Relaxed surfaces of GaFe3 (Fm-3m)

Miller indices refer to the conventional cell with roughly a = 5.8 Å. A slab's termination, or an adsorbate's site, needn't be the most stable one. Unless it was free, the lattice is the bulk crystal's, which may come from another functional.

A (110) slab (15 Fe and 5 Ga atoms, net moment 39.5 μB), relaxed in r2SCAN:
20
Lattice="4.0972 0 0 0 5.7943 0 0 0 22.3343" pbc="T T F"
Ga 0 0 6.974
Fe 2.049 1.492 7.055
Fe 2.049 4.302 7.055
Fe 0 2.897 7.237
Fe 2.049 0 9.112
Fe 0 1.426 9.12
Fe 0 4.369 9.12
Ga 2.049 2.897 9.16
Ga 0 0 11.167
Fe 2.049 1.434 11.167
Fe 0 2.897 11.167
Fe 2.049 4.36 11.167
Fe 2.049 0 13.222
Fe 0 1.426 13.214
Ga 2.049 2.897 13.174
Fe 0 4.369 13.214
Fe 0 2.897 15.097
Fe 2.049 1.492 15.279
Fe 2.049 4.302 15.279
Ga 0 0 15.36

A (311) slab (36 Fe and 12 Ga atoms, net moment 95.2 μB), relaxed in r2SCAN:
48
Lattice="7.0965 0 0 2.3655 7.8455 0 0 0 24.6222" pbc="T T F"
Ga 2.539 7.815 7.172
Fe 1.224 3.879 7.318
Fe 4.957 0.689 7.789
Fe 2.348 1.39 8.052
Fe 3.468 5.392 8.086
Fe 8.269 6.13 8.353
Fe 7.083 2.076 8.454
Ga 4.742 3.034 8.611
Ga 5.863 6.636 8.576
Fe 2.365 3.551 9.264
Fe 3.665 7.46 9.325
Fe 7.045 4.31 9.62
Fe 6.053 0.307 9.852
Fe 3.656 1.056 10.044
Fe 4.693 5.014 10.133
Ga 2.316 5.729 10.551
Ga 1.267 1.733 10.655
Fe 5.918 2.514 10.936
Fe 7.034 6.423 10.901
Fe 3.544 3.192 11.473
Fe 4.779 7.154 11.509
Fe 8.215 3.927 11.78
Fe 2.422 7.822 11.963
Ga 4.769 0.697 12.302
Ga 5.876 4.652 12.32
Fe 3.492 5.372 12.659
Fe 2.43 1.422 12.842
Fe 7.101 2.157 13.149
Fe 8.231 6.04 13.114
Fe 4.727 2.835 13.686
Fe 5.976 6.772 13.722
Ga 2.281 3.616 13.967
Ga 3.598 7.466 14.071
Fe 5.952 0.336 14.489
Fe 6.989 4.293 14.579
Fe 4.591 5.043 14.77
Fe 3.6 1.039 15.003
Fe 2.249 5.734 15.297
Fe 1.183 1.798 15.358
Ga 5.903 2.315 16.012
Ga 7.147 6.559 16.047
Fe 3.562 3.273 16.169
Fe 4.741 7.064 16.269
Fe 2.446 7.803 16.536
Fe 1.201 3.959 16.57
Fe 5.687 4.66 16.833
Fe 2.325 1.471 17.304
Ga 3.375 5.38 17.45

A (100) slab (24 Fe and 8 Ga atoms, net moment 62.8 μB), relaxed in r2SCAN:
32
Lattice="4.0972 0 0 0 8.1943 0 0 0 25.7286" pbc="T T F"
Fe 0 6.001 7.202
Fe 2.049 4.615 7.463
Ga 0 3.547 8.104
Fe 2.049 6.685 8.466
Ga 0 0.057 8.578
Fe 2.049 1.981 8.584
Fe 0 5.854 9.64
Fe 2.049 4.109 9.816
Fe 0 2.057 10.016
Fe 2.049 0.171 10.09
Ga 2.049 6.162 11.289
Fe 0 4.072 11.446
Fe 0 8.172 11.432
Ga 2.049 2.171 11.48
Fe 2.049 8.175 12.849
Fe 0 1.95 12.864
Fe 2.049 4.195 12.864
Fe 0 6.165 12.88
Ga 0 3.975 14.248
Fe 2.049 2.074 14.283
Fe 2.049 6.168 14.297
Ga 0 8.178 14.44
Fe 0 5.975 15.638
Fe 2.049 4.089 15.713
Fe 0 2.037 15.912
Fe 2.049 0.292 16.088
Fe 0 4.165 17.145
Ga 2.049 6.089 17.15
Fe 0 7.655 17.263
Ga 2.049 2.598 17.624
Fe 0 1.531 18.266
Fe 2.049 0.145 18.526

A (210) slab (48 Fe and 16 Ga atoms, net moment 126.2 μB), relaxed in r2SCAN:
64
Lattice="5.7943 0 0 0 12.9564 0 0 0 24.5051" pbc="T T F"
Ga 0 12.954 7.199
Fe 2.897 12.94 7.277
Fe 1.47 11 7.728
Fe 4.324 11 7.728
Fe 1.496 4.63 7.973
Fe 4.299 4.63 7.973
Ga 0 8.939 8.072
Fe 2.897 9.061 8.307
Ga 2.897 2.579 8.384
Fe 0 2.649 8.583
Fe 1.473 6.99 8.785
Fe 4.321 6.99 8.785
Fe 1.458 0.662 9.054
Fe 4.336 0.662 9.054
Fe 0 11.66 9.682
Ga 2.897 11.657 9.706
Ga 0 5.225 9.889
Fe 2.897 5.21 9.873
Fe 1.426 9.666 10.106
Fe 4.368 9.666 10.106
Fe 1.46 3.241 10.474
Fe 4.335 3.241 10.474
Ga 2.897 7.748 10.744
Fe 0 7.756 10.754
Ga 0 1.234 10.989
Fe 2.897 1.248 10.997
Fe 1.444 12.242 11.633
Fe 4.35 12.242 11.633
Fe 1.447 5.964 11.779
Fe 4.347 5.964 11.779
Ga 0 10.233 12.089
Fe 2.897 10.249 12.094
Fe 0 4.003 12.411
Ga 2.897 4.019 12.416
Fe 1.45 8.288 12.726
Fe 4.344 8.288 12.726
Fe 1.453 2.01 12.872
Fe 4.341 2.01 12.872
Fe 0 0.048 13.508
Ga 2.897 0.061 13.516
Ga 0 6.504 13.761
Fe 2.897 6.496 13.751
Fe 1.438 11.011 14.031
Fe 4.357 11.011 14.031
Fe 1.471 4.586 14.399
Fe 4.324 4.586 14.399
Fe 0 9.042 14.632
Ga 2.897 9.027 14.617
Ga 0 2.595 14.799
Fe 2.897 2.592 14.823
Fe 1.439 0.634 15.451
Fe 4.355 0.634 15.451
Fe 1.424 7.262 15.72
Fe 4.37 7.262 15.72
Fe 2.897 11.603 15.922
Ga 0 11.673 16.121
Fe 0 5.191 16.198
Ga 2.897 5.313 16.433
Fe 1.402 9.622 16.532
Fe 4.393 9.622 16.532
Fe 1.427 3.252 16.777
Fe 4.367 3.252 16.777
Fe 0 1.312 17.228
Ga 2.897 1.298 17.306

A (331) slab (48 Fe and 16 Ga atoms, net moment 126.7 μB), relaxed in r2SCAN:
64
Lattice="4.0972 0 0 0 17.8592 0 0 0 24.7744" pbc="T T F"
Fe 0 2.755 7.268
Fe 2.049 1.296 7.484
Ga 2.049 8.75 7.602
Fe 0 10.18 7.632
Ga 0 17.771 7.67
Fe 0 7.503 8.137
Fe 2.049 16.373 8.053
Fe 2.049 6.162 8.533
Fe 0 15.091 8.603
Fe 2.049 13.714 8.688
Ga 2.049 3.42 8.777
Fe 0 4.804 8.807
Ga 0 12.313 8.959
Fe 2.049 10.799 9.172
Fe 0 1.895 9.409
Fe 2.049 0.432 9.734
Fe 0 9.355 9.829
Fe 2.049 7.982 10.095
Fe 0 16.956 10.099
Ga 2.049 15.53 10.423
Ga 0 6.605 10.504
Fe 2.049 5.121 10.716
Fe 0 14.072 10.784
Fe 2.049 12.657 11.025
Fe 0 3.756 11.111
Fe 2.049 2.378 11.244
Fe 0 11.315 11.359
Ga 2.049 9.925 11.645
Ga 0 1.005 11.751
Fe 2.049 17.424 12.03
Fe 0 8.508 12.116
Fe 2.049 7.033 12.39
Fe 0 15.996 12.384
Fe 0 5.605 12.745
Fe 2.049 14.521 12.658
Ga 2.049 4.165 13.023
Ga 0 13.104 13.13
Fe 2.049 11.714 13.416
Fe 0 2.791 13.53
Fe 2.049 1.414 13.663
Fe 0 10.372 13.75
Fe 2.049 8.957 13.991
Fe 0 0.049 14.059
Ga 2.049 16.424 14.27
Ga 0 7.499 14.351
Fe 2.049 6.073 14.675
Fe 0 15.047 14.679
Fe 2.049 13.674 14.945
Fe 0 4.738 15.04
Fe 2.049 3.275 15.366
Fe 0 12.23 15.602
Ga 2.049 10.715 15.816
Fe 2.049 0.365 15.968
Ga 0 1.75 15.998
Fe 0 9.315 16.087
Fe 2.049 7.938 16.171
Fe 0 16.867 16.241
Fe 2.049 15.526 16.638
Fe 0 6.656 16.721
Ga 2.049 5.258 17.104
Fe 2.049 12.849 17.143
Ga 0 14.279 17.173
Fe 0 3.873 17.29
Fe 2.049 2.415 17.507

A (211) slab (27 Fe and 9 Ga atoms, net moment 70.2 μB), relaxed in r2SCAN:
36
Lattice="4.0972 0 0 0 10.036 0 0 0 23.602" pbc="T T F"
Ga 2.049 3.183 7.165
Fe 2.049 5.669 7.248
Fe 2.049 8.073 7.249
Fe 2.049 0.754 7.414
Ga 0 9.546 7.958
Fe 0 2.074 8.226
Fe 0 4.639 8.219
Fe 0 7.056 8.188
Fe 2.049 9.197 9.379
Fe 2.049 4.167 9.475
Fe 2.049 1.689 9.586
Ga 2.049 6.681 9.553
Fe 0 0.73 10.544
Ga 0 3.238 10.602
Fe 0 5.756 10.633
Fe 0 8.291 10.62
Ga 2.049 0 11.801
Fe 2.049 2.505 11.82
Fe 2.049 5.018 11.801
Fe 2.049 7.531 11.782
Fe 0 1.745 12.982
Fe 0 4.28 12.969
Ga 0 6.798 13
Fe 0 9.306 13.058
Ga 2.049 3.355 14.049
Fe 2.049 8.347 14.016
Fe 2.049 5.869 14.127
Fe 2.049 0.839 14.223
Fe 0 2.98 15.414
Fe 0 5.397 15.383
Fe 0 7.962 15.376
Ga 0 0.49 15.644
Fe 2.049 9.282 16.188
Fe 2.049 1.963 16.353
Fe 2.049 4.367 16.354
Ga 2.049 6.853 16.437
